Computed properties of Fr2Ni3Te4 (Fmmm)

The starting structure is a guess, made by putting other elements into another crystal's structure, with its cell estimated from like compounds, by learned potentials and a fit to DFT's volumes.

The geometry is from r2SCAN (our DFT code, 500 eV cutoff) under symmetry constraints. Single-point runs followed with the hybrid HSE06 (VASP). Values from PBEsol (our DFT code) and the machine-learned potential PET-MAD-S 1.6 follow a separate relaxation.

Computing times, on virtual CPUs of a shared AMD EPYC server
Method | k-points | One run
r2SCAN (our DFT code) | 5×5×5 | 88 s on 1 CPU
r2SCAN (VASP) | 5×5×5 | not given
PBEsol (our DFT code) | 5×5×5 | 59 s on 1 CPU
r2SCAN+rVV10 (our DFT code) | 5×5×5 | 38 s on 2 CPUs
HISS (our DFT code) | 3×3×3 | 67 s on 2 CPUs
HSE06 (VASP) | 3×3×3 | not given
PET-MAD-S 1.6 | n/a | under 1 s on 1 CPU
One run is the wall time to compute the 9-atom cell from scratch, at fixed geometry with those k-points, plus any analysis of its bands, orbitals and charges, which differs between methods. Semilocal runs correct the energies, forces and stresses of HISS (our DFT code) and HSE06 (VASP) for a coarse k-mesh, and a single run's time leaves them out.

The properties listed below are for a state with no moment on Ni. Spin-orbit coupling is left out of the properties listed below, though the crystal holds Te. The HSE06 k-mesh is coarse, which can put its gap about 0.1 eV off.

Property | Method and value
Band gap (eV) | r2SCAN gives 0.61, HSE06 gives 1.46, PBEsol gives 0.33
Formation energy (eV/atom) | r2SCAN gives −0.540, PBEsol gives −0.423
Volume per atom (Å³) | r2SCAN gives 33.09, PBEsol gives 31.10, PET-MAD-S 1.6 gives 33.80
Bulk modulus (GPa) | PBEsol gives 19, PET-MAD-S 1.6 gives 17
Harmonic-mean electron mass (m_e) | r2SCAN gives 0.742, HSE06 gives 0.593, PBEsol gives 0.712
Harmonic-mean hole mass (m_e) | r2SCAN gives 0.87, HSE06 gives 0.60

In r2SCAN the gap is indirect; the valence edge is mainly Te p and Ni d; the conduction edge is mainly Ni d and Te p.

At 0 K, PBEsol finds no imaginary vibration at the zone centre.

data_Fr2Ni3Te4
_symmetry_space_group_name_H-M 'Fmmm'
_symmetry_Int_Tables_number 69
_cell_length_a 6.701
_cell_length_b 11.511
_cell_length_c 15.443
_cell_angle_alpha 90
_cell_angle_beta 90
_cell_angle_gamma 90
loop_
_atom_site_label
_atom_site_fract_x
_atom_site_fract_y
_atom_site_fract_z
Ni1 0 0 0
Ni2 0.25 0.25 0
Te1 0 0.1669 0.1044
Fr1 0 0 0.3492